Relaxed crystal structures

Ce3Ni2Ge7 (Cmmm), relaxed in r2SCAN:
{"group": "Cmmm", "cell": {"a": 4.238, "b": 25.311, "c": 4.283}, "sites": [["Ce", "2a", 0, 0, 0], ["Ce", "4j", 0, 0.316, 0.5], ["Ni", "4i", 0, 0.1271, 0], ["Ge", "2c", 0.5, 0, 0.5], ["Ge", "4i", 0, 0.2208, 0], ["Ge", "4i", 0, 0.4124, 0], ["Ge", "4j", 0, 0.0872, 0.5]]}

Th3Mn2Ge7 (Cmmm), relaxed in r2SCAN:
{"group": "Cmmm", "cell": {"a": 4.376, "b": 25.643, "c": 4.337}, "sites": [["Th", "2a", 0, 0, 0], ["Th", "4j", 0, 0.3161, 0.5], ["Mn", "4i", 0, 0.1276, 0], ["Ge", "2c", 0.5, 0, 0.5], ["Ge", "4i", 0, 0.2215, 0], ["Ge", "4i", 0, 0.4119, 0], ["Ge", "4j", 0, 0.0883, 0.5]]}
